Relaxed crystal structures

Au2Sb (P-3m1), relaxed in r2SCAN+rVV10:
{"group": "P-3m1", "cell": {"a": 3.998, "c": 4.707}, "sites": [["Au", "2d", "1/3", "2/3", 0.3373], ["Sb", "1a", 0, 0, 0]]}
